Relaxed structures from a DFT study of interstitial B at the coincidence interface of tetragonal MoSi2(110) with Ti-terminated TiN(111)

They can include metastable forms and reference structures, such as a clean host or a free molecule. Learned potentials proposed many of the starting structures, and made any amorphous part.

A periodic cell (BMo24N27Si48Ti36), relaxed in r2SCAN with the first 30 atoms held:
136
Lattice="9.0347 0 0 4.4959 7.8367 0 1.122 0.6498 23.1592" pbc="T T T"
N 4.575 0.824 18.735
N 7.619 0.826 18.731
N 10.599 6.022 18.735
N 1.582 0.815 18.808
N 3.077 3.427 18.798
N 6.093 3.426 18.796
N 9.101 3.43 18.808
N 4.576 6.045 18.796
N 7.597 6.046 18.795
Ti 10.593 7.781 19.708
Ti 4.598 2.538 19.904
Ti 7.581 2.529 19.942
Ti 9.111 5.201 19.949
Ti 12.098 5.189 19.904
Ti 7.618 7.779 19.949
Ti 13.574 7.781 19.942
Ti 10.602 2.553 20.034
Ti 6.102 5.18 20.008
Si 3.794 1.314 22.154
Si 8.425 1.292 22.162
Si 6.063 2.586 22.18
Si 10.635 5.101 22.154
Si 12.868 6.437 22.18
Si 8.304 6.455 22.191
Mo 10.596 7.782 22.228
Mo 3.839 3.869 22.322
Mo 8.341 3.868 22.303
Mo 6.079 7.775 22.303
Si 10.629 2.568 22.502
Si 6.068 5.16 22.481
Mo 3.816 1.26 1.333
Si 6.073 2.573 1.337
Si 8.32 3.88 1.337
Mo 10.576 5.19 1.334
Si 3.802 6.494 1.337
Si 8.329 6.499 1.29
Si 6.053 7.793 1.341
Si 10.562 7.792 1.285
Mo 8.316 1.258 1.374
Si 1.578 2.589 1.409
Si 3.785 3.868 1.399
Mo 6.078 5.195 1.376
Si 2.675 0.628 3.601
Si 7.177 0.625 3.607
Si 4.901 1.917 3.595
Si 9.414 1.923 3.616
Mo 2.653 3.24 3.618
Mo 7.168 3.237 3.609
Si 4.925 4.557 3.62
Si 9.436 4.559 3.599
Si 7.154 5.848 3.617
Si 11.662 5.849 3.598
Mo 4.898 7.158 3.614
Mo 9.415 7.155 3.601
Si 6.02 2.606 5.848
Si 8.272 6.522 5.848
Mo 3.757 1.292 5.865
Mo 8.274 1.293 5.858
Si 10.549 2.604 5.861
Si 3.748 3.901 5.867
Si 8.251 3.901 5.865
Mo 6.008 5.208 5.873
Mo 10.527 5.207 5.864
Si 12.796 6.519 5.876
Si 5.985 7.809 5.877
Si 10.498 7.809 5.859
Si 2.623 0.64 8.133
Si 7.146 0.662 8.082
Si 9.353 1.942 8.076
Si 4.861 1.952 8.134
Mo 2.611 3.264 8.115
Mo 7.096 3.272 8.116
Si 9.383 4.58 8.101
Mo 4.845 7.179 8.138
Mo 9.357 7.173 8.109
Si 4.846 4.578 8.166
Si 7.082 5.89 8.155
Si 11.625 5.868 8.152
Si 10.589 2.45 10.153
Si 8.037 4.133 10.235
Si 10.513 7.839 10.171
Mo 8.258 1.317 10.311
Mo 10.453 5.204 10.344
Mo 3.762 1.286 10.354
Mo 5.877 5.253 10.388
Si 6.026 2.571 10.496
Si 3.669 3.862 10.502
Si 8.275 6.563 10.519
Si 12.674 6.608 10.499
Si 5.961 7.844 10.505
B 9.298 3.288 11.355
Ti 10.717 2.56 12.748
Ti 12.211 5.191 12.74
Ti 10.639 7.759 12.655
Ti 4.63 2.593 12.759
Ti 7.674 2.564 12.761
Ti 9.151 5.131 12.765
Ti 13.649 7.731 12.775
Ti 7.596 7.77 12.772
Ti 6.161 5.156 12.921
N 3.159 1.663 13.918
N 6.134 1.677 13.879
N 9.163 1.671 13.907
N 4.627 4.293 13.941
N 7.667 4.274 13.934
N 10.663 4.299 13.909
N 6.128 6.911 13.937
N 9.133 6.91 13.89
N 12.144 6.903 13.901
Ti 1.623 0.796 15.125
Ti 4.64 0.808 15.061
Ti 7.624 0.801 15.063
Ti 3.131 3.426 15.118
Ti 6.133 3.41 15.126
Ti 9.139 3.414 15.136
Ti 4.611 6.039 15.126
Ti 7.637 6.035 15.133
Ti 10.646 6.045 15.059
N 4.603 2.556 16.346
N 7.638 2.552 16.346
N 9.131 5.152 16.346
N 12.13 5.157 16.343
N 7.601 7.786 16.348
N 10.624 7.775 16.308
N 13.639 7.788 16.344
N 10.64 2.551 16.355
N 6.115 5.167 16.377
Ti 6.115 1.703 17.541
Ti 9.087 6.898 17.542
Ti 12.135 6.904 17.547
Ti 3.094 1.688 17.589
Ti 9.116 1.683 17.597
Ti 4.606 4.303 17.618
Ti 7.599 4.298 17.634
Ti 10.618 4.298 17.591
Ti 6.091 6.903 17.636

A periodic cell (BMo24N27Si48Ti36), relaxed in r2SCAN with the first 30 atoms held:
136
Lattice="9.0347 0 0 4.4959 7.8367 0 1.122 0.6498 23.1592" pbc="T T T"
N 4.575 0.824 18.735
N 7.619 0.826 18.731
N 10.599 6.022 18.735
N 1.582 0.815 18.808
N 3.077 3.427 18.798
N 6.093 3.426 18.796
N 9.101 3.43 18.808
N 4.576 6.045 18.796
N 7.597 6.046 18.795
Ti 10.593 7.781 19.708
Ti 4.598 2.538 19.904
Ti 7.581 2.529 19.942
Ti 9.111 5.201 19.949
Ti 12.098 5.189 19.904
Ti 7.618 7.779 19.949
Ti 13.574 7.781 19.942
Ti 10.602 2.553 20.034
Ti 6.102 5.18 20.008
Si 3.794 1.314 22.154
Si 8.425 1.292 22.162
Si 6.063 2.586 22.18
Si 10.635 5.101 22.154
Si 12.868 6.437 22.18
Si 8.304 6.455 22.191
Mo 10.596 7.782 22.228
Mo 3.839 3.869 22.322
Mo 8.341 3.868 22.303
Mo 6.079 7.775 22.303
Si 10.629 2.568 22.502
Si 6.068 5.16 22.481
Mo 3.864 1.24 1.333
Si 6.12 2.551 1.34
Si 8.366 3.858 1.337
Mo 10.622 5.168 1.334
Si 3.849 6.473 1.339
Si 8.376 6.476 1.29
Si 6.101 7.772 1.335
Si 10.609 7.769 1.283
Mo 8.362 1.236 1.377
Si 1.625 2.566 1.407
Si 3.833 3.844 1.401
Mo 6.125 5.173 1.372
Si 2.77 0.585 3.596
Si 7.268 0.582 3.609
Si 4.995 1.874 3.598
Si 9.506 1.879 3.613
Mo 2.745 3.195 3.619
Mo 7.261 3.193 3.613
Si 5.021 4.512 3.622
Si 9.525 4.514 3.6
Si 7.249 5.803 3.613
Si 11.752 5.804 3.597
Mo 4.991 7.113 3.609
Mo 9.507 7.112 3.598
Si 6.131 7.746 5.848
Si 10.629 7.746 5.849
Mo 3.896 1.226 5.863
Mo 8.411 1.222 5.858
Si 1.648 2.542 5.865
Si 6.165 2.544 5.877
Si 3.885 3.835 5.857
Si 8.387 3.836 5.874
Mo 6.146 5.147 5.873
Mo 10.659 5.144 5.863
Si 3.9 6.452 5.867
Si 8.407 6.455 5.855
Si 2.783 0.564 8.133
Si 7.32 0.574 8.075
Si 5.022 1.879 8.13
Si 9.527 1.855 8.07
Mo 2.785 3.182 8.103
Mo 7.293 3.18 8.141
Si 11.792 5.777 8.097
Mo 5.044 7.083 8.116
Mo 9.525 7.091 8.108
Si 5.058 4.467 8.164
Si 9.548 4.49 8.151
Si 7.29 5.777 8.17
Si 10.649 2.516 10.141
Si 4.101 6.227 10.237
Si 10.567 7.915 10.154
Mo 3.886 1.225 10.346
Mo 8.406 1.191 10.3
Mo 10.715 5.163 10.335
Mo 6.241 5.105 10.407
Si 6.183 2.532 10.487
Si 8.515 3.737 10.529
Si 3.809 3.765 10.536
Si 8.445 6.471 10.475
Si 6.111 7.829 10.521
B 11.859 7.086 11.325
Ti 10.598 2.571 12.616
Ti 9.029 5.164 12.74
Ti 4.593 2.594 12.768
Ti 7.57 2.608 12.776
Ti 12.088 5.228 12.757
Ti 7.552 7.742 12.751
Ti 10.522 7.791 12.787
Ti 13.544 7.763 12.763
Ti 6.041 5.193 12.947
N 3.057 1.695 13.869
N 6.074 1.708 13.907
N 9.084 1.689 13.871
N 4.537 4.303 13.943
N 7.572 4.31 13.935
N 10.585 4.312 13.87
N 6.048 6.94 13.935
N 9.044 6.903 13.919
N 12.072 6.923 14.013
Ti 1.553 0.825 15.088
Ti 4.556 0.836 15.082
Ti 7.568 0.841 15.093
Ti 3.056 3.437 15.085
Ti 6.069 3.423 15.136
Ti 9.084 3.434 15.096
Ti 7.577 6.05 15.139
Ti 10.555 6.048 15.085
Ti 4.542 6.053 15.138
N 4.554 2.567 16.344
N 7.604 2.57 16.349
N 10.595 2.563 16.341
N 9.086 5.156 16.348
N 12.086 5.155 16.346
N 7.556 7.8 16.343
N 10.572 7.79 16.319
N 13.608 7.805 16.346
N 6.069 5.181 16.388
Ti 3.075 1.692 17.579
Ti 6.091 1.707 17.553
Ti 9.099 1.69 17.592
Ti 4.586 4.303 17.622
Ti 7.583 4.302 17.628
Ti 10.6 4.3 17.585
Ti 6.075 6.912 17.637
Ti 9.067 6.906 17.554
Ti 12.114 6.91 17.55

A periodic cell (BMo24N27Si48Ti36), relaxed in r2SCAN with the first 30 atoms held:
136
Lattice="9.0347 0 0 4.4959 7.8367 0 1.122 0.6498 23.1592" pbc="T T T"
N 4.575 0.824 18.735
N 7.619 0.826 18.731
N 10.599 6.022 18.735
N 1.582 0.815 18.808
N 3.077 3.427 18.798
N 6.093 3.426 18.796
N 9.101 3.43 18.808
N 4.576 6.045 18.796
N 7.597 6.046 18.795
Ti 10.593 7.781 19.708
Ti 4.598 2.538 19.904
Ti 7.581 2.529 19.942
Ti 9.111 5.201 19.949
Ti 12.098 5.189 19.904
Ti 7.618 7.779 19.949
Ti 13.574 7.781 19.942
Ti 10.602 2.553 20.034
Ti 6.102 5.18 20.008
Si 3.794 1.314 22.154
Si 8.425 1.292 22.162
Si 6.063 2.586 22.18
Si 10.635 5.101 22.154
Si 12.868 6.437 22.18
Si 8.304 6.455 22.191
Mo 10.596 7.782 22.228
Mo 3.839 3.869 22.322
Mo 8.341 3.868 22.303
Mo 6.079 7.775 22.303
Si 10.629 2.568 22.502
Si 6.068 5.16 22.481
Mo 3.869 1.262 1.333
Si 6.125 2.573 1.34
Si 8.372 3.88 1.333
Mo 10.628 5.191 1.333
Si 3.854 6.495 1.34
Si 8.381 6.499 1.289
Si 6.106 7.794 1.333
Si 10.613 7.791 1.28
Mo 8.367 1.258 1.378
Si 1.629 2.588 1.405
Si 3.836 3.866 1.399
Mo 6.13 5.195 1.369
Si 2.778 0.627 3.601
Si 7.276 0.625 3.608
Si 5.003 1.916 3.594
Si 9.514 1.921 3.61
Mo 2.753 3.238 3.616
Mo 7.27 3.237 3.61
Si 5.03 4.556 3.617
Si 9.536 4.559 3.601
Si 7.261 5.849 3.599
Si 11.761 5.848 3.594
Mo 5.001 7.156 3.61
Mo 9.517 7.156 3.595
Si 3.895 3.898 5.845
Si 10.644 7.808 5.849
Mo 3.91 1.289 5.864
Mo 8.42 1.286 5.854
Si 6.178 2.606 5.867
Si 10.698 2.605 5.854
Si 8.403 3.9 5.868
Mo 6.167 5.214 5.858
Mo 10.674 5.21 5.864
Si 8.422 6.52 5.851
Si 12.945 6.521 5.867
Si 6.139 7.808 5.868
Si 9.528 1.927 8.037
Si 2.803 0.651 8.139
Si 7.325 0.651 8.085
Si 5.052 1.956 8.138
Mo 2.812 3.27 8.087
Mo 7.313 3.263 8.136
Si 5.106 4.599 8.062
Si 9.571 4.565 8.14
Si 11.822 5.867 8.138
Mo 5.046 7.177 8.138
Mo 9.547 7.17 8.111
Si 7.316 5.878 8.174
Si 10.609 2.552 10.114
Si 4.137 4.038 10.209
Si 10.7 7.838 10.189
Mo 8.422 1.286 10.324
Mo 3.908 1.357 10.352
Mo 10.733 5.172 10.353
Mo 6.263 5.267 10.376
Si 6.21 2.595 10.502
Si 8.464 3.836 10.521
Si 8.533 6.585 10.485
Si 12.953 6.554 10.505
Si 6.115 7.89 10.52
B 2.885 3.314 11.428
Ti 10.525 2.512 12.729
Ti 9.01 5.175 12.74
Ti 7.545 7.705 12.74
Ti 10.524 7.742 12.666
Ti 4.519 2.556 12.768
Ti 7.566 2.563 12.796
Ti 12.073 5.112 12.769
Ti 13.594 7.755 12.796
Ti 6.029 5.14 12.926
N 3.037 1.65 13.909
N 6.06 1.661 13.887
N 9.045 1.653 13.928
N 4.519 4.263 13.947
N 7.56 4.276 13.939
N 10.55 4.28 13.909
N 6.043 6.897 13.939
N 9.054 6.89 13.905
N 12.063 6.895 13.888
Ti 1.54 0.782 15.129
Ti 4.575 0.788 15.065
Ti 7.561 0.792 15.076
Ti 3.042 3.408 15.133
Ti 6.047 3.401 15.133
Ti 9.052 3.412 15.129
Ti 4.532 6.018 15.134
Ti 7.564 6.028 15.123
Ti 10.566 6.04 15.065
N 4.55 2.545 16.347
N 9.079 5.149 16.344
N 12.078 5.145 16.347
N 7.556 7.778 16.344
N 10.565 7.765 16.311
N 7.589 2.549 16.35
N 10.582 2.542 16.355
N 6.068 5.161 16.379
N 13.595 7.779 16.351
Ti 6.088 1.699 17.541
Ti 9.062 6.894 17.55
Ti 12.11 6.9 17.541
Ti 3.075 1.683 17.591
Ti 9.099 1.683 17.601
Ti 4.583 4.3 17.621
Ti 7.577 4.295 17.635
Ti 10.598 4.294 17.591
Ti 6.069 6.9 17.636

A periodic cell (BMo24N27Si48Ti36), relaxed in r2SCAN with the first 30 atoms held:
136
Lattice="9.0347 0 0 4.4959 7.8367 0 1.122 0.6498 23.1592" pbc="T T T"
N 4.575 0.824 18.735
N 7.619 0.826 18.731
N 10.599 6.022 18.735
N 1.582 0.815 18.808
N 3.077 3.427 18.798
N 6.093 3.426 18.796
N 9.101 3.43 18.808
N 4.576 6.045 18.796
N 7.597 6.046 18.795
Ti 10.593 7.781 19.708
Ti 4.598 2.538 19.904
Ti 7.581 2.529 19.942
Ti 9.111 5.201 19.949
Ti 12.098 5.189 19.904
Ti 7.618 7.779 19.949
Ti 13.574 7.781 19.942
Ti 10.602 2.553 20.034
Ti 6.102 5.18 20.008
Si 3.794 1.314 22.154
Si 8.425 1.292 22.162
Si 6.063 2.586 22.18
Si 10.635 5.101 22.154
Si 12.868 6.437 22.18
Si 8.304 6.455 22.191
Mo 10.596 7.782 22.228
Mo 3.839 3.869 22.322
Mo 8.341 3.868 22.303
Mo 6.079 7.775 22.303
Si 10.629 2.568 22.502
Si 6.068 5.16 22.481
Mo 3.829 1.239 1.332
Si 6.086 2.552 1.335
Si 8.333 3.859 1.337
Mo 10.588 5.169 1.332
Si 3.815 6.473 1.335
Si 8.343 6.477 1.286
Si 6.066 7.772 1.337
Si 10.576 7.771 1.282
Mo 8.329 1.236 1.372
Si 1.592 2.567 1.406
Si 3.798 3.845 1.396
Mo 6.091 5.173 1.373
Si 2.703 0.587 3.595
Si 7.204 0.585 3.601
Si 4.928 1.876 3.597
Si 9.442 1.881 3.608
Mo 2.679 3.197 3.614
Mo 7.195 3.195 3.609
Si 4.949 4.512 3.608
Si 9.462 4.516 3.595
Si 7.18 5.804 3.611
Si 11.687 5.805 3.597
Mo 4.924 7.115 3.608
Mo 9.442 7.114 3.595
Mo 8.317 1.23 5.849
Si 8.313 6.46 5.837
Si 10.534 7.747 5.838
Mo 3.796 1.232 5.862
Si 6.063 2.547 5.869
Si 10.588 2.545 5.856
Si 3.786 3.838 5.861
Si 8.292 3.834 5.863
Mo 6.04 5.144 5.858
Mo 10.565 5.143 5.862
Si 12.834 6.456 5.869
Si 6.025 7.749 5.863
Si 7.217 0.593 8.032
Si 2.661 0.561 8.133
Si 4.912 1.87 8.138
Si 9.416 1.867 8.073
Mo 2.663 3.188 8.108
Mo 7.162 3.183 8.135
Si 9.418 4.494 8.133
Si 7.104 5.76 8.065
Si 11.673 5.795 8.138
Mo 4.897 7.093 8.136
Mo 9.398 7.089 8.083
Si 4.896 4.482 8.185
Si 10.655 7.816 10.119
Si 10.544 2.52 10.156
Si 8.078 6.324 10.208
Mo 3.815 1.16 10.342
Mo 8.317 1.23 10.314
Mo 10.511 5.196 10.341
Mo 5.966 5.101 10.391
Si 6.089 2.5 10.5
Si 3.656 3.764 10.517
Si 8.335 3.778 10.529
Si 12.806 6.503 10.501
Si 5.997 7.814 10.529
B 9.354 7.064 11.398
Ti 10.645 2.579 12.628
Ti 4.624 2.619 12.743
Ti 12.179 5.172 12.744
Ti 7.603 2.601 12.794
Ti 9.112 5.233 12.763
Ti 7.644 7.765 12.762
Ti 10.653 7.817 12.793
Ti 13.647 7.768 12.795
Ti 6.132 5.199 12.941
N 3.113 1.697 13.875
N 6.115 1.727 13.918
N 9.138 1.706 13.878
N 4.606 4.313 13.933
N 7.637 4.316 13.942
N 10.628 4.321 13.874
N 6.115 6.942 13.942
N 12.148 6.91 13.918
N 9.121 6.929 14.027
Ti 1.599 0.831 15.095
Ti 7.635 0.835 15.093
Ti 4.625 0.852 15.088
Ti 3.097 3.44 15.09
Ti 6.108 3.435 15.139
Ti 9.124 3.438 15.094
Ti 4.591 6.054 15.139
Ti 7.619 6.059 15.147
Ti 10.647 6.053 15.088
N 4.583 2.574 16.348
N 7.633 2.571 16.347
N 10.625 2.567 16.344
N 12.12 5.159 16.348
N 10.615 7.794 16.324
N 13.635 7.806 16.347
N 6.109 5.184 16.39
N 9.12 5.159 16.35
N 7.585 7.808 16.35
Ti 3.091 1.694 17.586
Ti 6.109 1.71 17.555
Ti 9.116 1.692 17.591
Ti 4.599 4.309 17.614
Ti 7.597 4.3 17.639
Ti 10.616 4.303 17.586
Ti 6.083 6.914 17.638
Ti 9.083 6.906 17.554
Ti 12.129 6.914 17.554

A periodic cell (BMo24N27Si48Ti36), relaxed in r2SCAN with the first 30 atoms held:
136
Lattice="9.0347 0 0 4.4959 7.8367 0 1.122 0.6498 23.1592" pbc="T T T"
N 4.575 0.824 18.735
N 7.619 0.826 18.731
N 10.599 6.022 18.735
N 1.582 0.815 18.808
N 3.077 3.427 18.798
N 6.093 3.426 18.796
N 9.101 3.43 18.808
N 4.576 6.045 18.796
N 7.597 6.046 18.795
Ti 10.593 7.781 19.708
Ti 4.598 2.538 19.904
Ti 7.581 2.529 19.942
Ti 9.111 5.201 19.949
Ti 12.098 5.189 19.904
Ti 7.618 7.779 19.949
Ti 13.574 7.781 19.942
Ti 10.602 2.553 20.034
Ti 6.102 5.18 20.008
Si 3.794 1.314 22.154
Si 8.425 1.292 22.162
Si 6.063 2.586 22.18
Si 10.635 5.101 22.154
Si 12.868 6.437 22.18
Si 8.304 6.455 22.191
Mo 10.596 7.782 22.228
Mo 3.839 3.869 22.322
Mo 8.341 3.868 22.303
Mo 6.079 7.775 22.303
Si 10.629 2.568 22.502
Si 6.068 5.16 22.481
Mo 3.846 1.253 1.337
Si 6.104 2.566 1.331
Si 8.349 3.872 1.332
Mo 10.604 5.183 1.34
Si 3.83 6.487 1.334
Si 8.359 6.491 1.284
Si 6.081 7.785 1.331
Si 10.592 7.784 1.277
Mo 8.345 1.25 1.38
Si 1.607 2.582 1.403
Si 3.811 3.858 1.393
Mo 6.106 5.187 1.375
Si 2.732 0.614 3.587
Si 7.233 0.61 3.609
Si 4.964 1.905 3.577
Si 9.468 1.906 3.607
Mo 2.709 3.224 3.622
Mo 7.226 3.223 3.616
Si 4.979 4.538 3.599
Si 9.493 4.545 3.595
Si 7.213 5.831 3.603
Si 11.716 5.834 3.598
Mo 4.953 7.139 3.616
Mo 9.473 7.143 3.603
Si 8.367 6.501 5.825
Si 6.06 7.781 5.841
Mo 3.842 1.276 5.854
Mo 8.356 1.268 5.868
Si 6.108 2.582 5.864
Si 10.623 2.598 5.851
Si 3.833 3.887 5.855
Si 8.343 3.863 5.858
Mo 6.094 5.181 5.863
Mo 10.61 5.186 5.877
Si 12.883 6.494 5.885
Si 10.575 7.787 5.864
Si 2.687 0.777 7.971
Si 7.245 5.667 7.989
Si 7.263 0.606 8.081
Si 4.978 1.93 8.142
Si 9.44 1.92 8.092
Mo 2.726 3.252 8.119
Mo 9.432 7.139 8.116
Mo 4.984 7.154 8.139
Mo 7.211 3.221 8.158
Si 4.957 4.544 8.203
Si 9.499 4.538 8.165
Si 11.726 5.864 8.152
B 7.171 7.136 9.334
Si 10.579 2.607 10.166
Si 10.649 7.824 10.179
Mo 3.823 1.22 10.315
Mo 8.344 1.278 10.322
Mo 10.617 5.194 10.354
Mo 6.11 5.277 10.366
Si 6.114 2.575 10.519
Si 3.777 3.837 10.53
Si 8.387 3.837 10.548
Si 12.851 6.547 10.529
Si 8.566 6.56 10.74
Si 5.989 8.021 10.774
Ti 10.615 2.552 12.642
Ti 4.603 2.584 12.749
Ti 10.561 7.752 12.673
Ti 7.586 2.57 12.786
Ti 9.072 5.152 12.797
Ti 12.138 5.17 12.757
Ti 13.604 7.748 12.827
Ti 7.582 7.773 12.843
Ti 6.095 5.178 12.919
N 3.087 1.698 13.893
N 6.091 1.683 13.895
N 9.104 1.686 13.895
N 4.572 4.288 13.936
N 7.6 4.286 13.945
N 10.615 4.293 13.887
N 9.096 6.898 13.945
N 12.089 6.9 13.914
N 6.079 6.923 13.963
Ti 1.573 0.821 15.131
Ti 4.604 0.82 15.081
Ti 7.589 0.809 15.074
Ti 3.079 3.419 15.097
Ti 6.09 3.423 15.131
Ti 9.101 3.42 15.113
Ti 4.571 6.032 15.142
Ti 7.594 6.034 15.148
Ti 10.606 6.044 15.075
N 4.573 2.56 16.345
N 7.613 2.557 16.346
N 12.103 5.152 16.348
N 10.595 7.779 16.312
N 13.614 7.793 16.349
N 10.611 2.558 16.352
N 6.089 5.167 16.387
N 9.103 5.151 16.351
N 7.575 7.794 16.352
Ti 6.099 1.702 17.546
Ti 12.121 6.909 17.549
Ti 3.083 1.689 17.59
Ti 9.106 1.686 17.593
Ti 4.593 4.303 17.618
Ti 7.588 4.298 17.637
Ti 10.609 4.296 17.585
Ti 6.079 6.906 17.639
Ti 9.076 6.9 17.552

A periodic cell (BMo24N27Si48Ti36), relaxed in r2SCAN with the first 30 atoms held:
136
Lattice="9.0347 0 0 4.4959 7.8367 0 1.122 0.6498 23.1592" pbc="T T T"
N 4.575 0.824 18.735
N 7.619 0.826 18.731
N 10.599 6.022 18.735
N 1.582 0.815 18.808
N 3.077 3.427 18.798
N 6.093 3.426 18.796
N 9.101 3.43 18.808
N 4.576 6.045 18.796
N 7.597 6.046 18.795
Ti 10.593 7.781 19.708
Ti 4.598 2.538 19.904
Ti 7.581 2.529 19.942
Ti 9.111 5.201 19.949
Ti 12.098 5.189 19.904
Ti 7.618 7.779 19.949
Ti 13.574 7.781 19.942
Ti 10.602 2.553 20.034
Ti 6.102 5.18 20.008
Si 3.794 1.314 22.154
Si 8.425 1.292 22.162
Si 6.063 2.586 22.18
Si 10.635 5.101 22.154
Si 12.868 6.437 22.18
Si 8.304 6.455 22.191
Mo 10.596 7.782 22.228
Mo 3.839 3.869 22.322
Mo 8.341 3.868 22.303
Mo 6.079 7.775 22.303
Si 10.629 2.568 22.502
Si 6.068 5.16 22.481
Mo 3.839 1.248 1.34
Si 6.096 2.56 1.333
Si 8.341 3.866 1.329
Mo 10.598 5.178 1.337
Si 3.827 6.482 1.332
Si 8.353 6.487 1.282
Si 6.077 7.781 1.333
Si 10.585 7.779 1.278
Mo 8.339 1.245 1.38
Si 1.601 2.574 1.404
Si 3.806 3.853 1.395
Mo 6.1 5.181 1.376
Si 2.721 0.603 3.601
Si 7.223 0.601 3.601
Si 4.945 1.891 3.593
Si 9.459 1.896 3.614
Mo 2.695 3.213 3.621
Mo 7.213 3.211 3.617
Si 4.973 4.529 3.61
Si 9.475 4.53 3.579
Si 7.206 5.825 3.594
Si 11.705 5.823 3.586
Mo 4.946 7.131 3.617
Mo 9.46 7.13 3.605
Si 3.806 3.854 5.834
Si 8.33 6.486 5.847
Si 12.871 6.488 5.844
Si 10.553 7.784 5.843
Mo 3.822 1.253 5.878
Mo 8.339 1.253 5.869
Si 6.1 2.558 5.86
Si 10.615 2.572 5.871
Si 8.322 3.86 5.863
Mo 6.079 5.168 5.865
Mo 10.585 5.172 5.855
Si 6.053 7.766 5.884
Si 5.08 4.406 7.991
Si 11.587 5.93 7.977
Si 7.228 0.635 8.103
Si 9.45 1.868 8.069
Mo 2.713 3.242 8.115
Si 9.447 4.518 8.141
Mo 4.912 7.105 8.142
Mo 9.42 7.126 8.123
Si 2.678 0.614 8.151
Si 4.938 1.887 8.165
Mo 7.217 3.22 8.16
Si 7.188 5.832 8.202
B 3.832 5.171 9.334
Si 10.537 2.519 10.146
Si 10.567 7.82 10.197
Mo 8.323 1.264 10.322
Mo 10.633 5.177 10.315
Mo 3.814 1.237 10.352
Mo 5.967 5.192 10.369
Si 6.096 2.54 10.526
Si 8.364 3.828 10.541
Si 8.34 6.48 10.51
Si 6.026 7.85 10.556
Si 12.751 6.655 10.742
Si 3.578 3.677 10.764
Ti 10.651 2.569 12.633
Ti 9.077 5.177 12.749
Ti 10.608 7.773 12.683
Ti 4.626 2.587 12.788
Ti 7.598 2.578 12.787
Ti 12.133 5.179 12.838
Ti 7.584 7.763 12.758
Ti 13.641 7.775 12.829
Ti 6.097 5.174 12.922
N 3.098 1.684 13.889
N 6.115 1.683 13.91
N 9.124 1.704 13.891
N 7.62 4.296 13.933
N 10.604 4.302 13.889
N 6.099 6.924 13.947
N 9.101 6.912 13.901
N 12.115 6.924 13.945
N 4.584 4.294 13.962
Ti 1.588 0.82 15.116
Ti 4.608 0.815 15.064
Ti 7.603 0.815 15.088
Ti 3.082 3.424 15.118
Ti 6.102 3.426 15.14
Ti 9.116 3.432 15.105
Ti 4.588 6.043 15.149
Ti 7.604 6.046 15.132
Ti 10.605 6.052 15.082
N 4.579 2.561 16.345
N 7.622 2.564 16.349
N 9.108 5.158 16.346
N 7.582 7.795 16.344
N 10.597 7.785 16.312
N 10.614 2.559 16.351
N 6.099 5.173 16.387
N 12.107 5.156 16.351
N 13.626 7.799 16.353
Ti 6.1 1.704 17.549
Ti 9.079 6.903 17.548
Ti 3.087 1.69 17.584
Ti 9.111 1.69 17.593
Ti 4.596 4.306 17.623
Ti 7.592 4.301 17.634
Ti 10.609 4.298 17.589
Ti 6.082 6.908 17.638
Ti 12.124 6.909 17.551
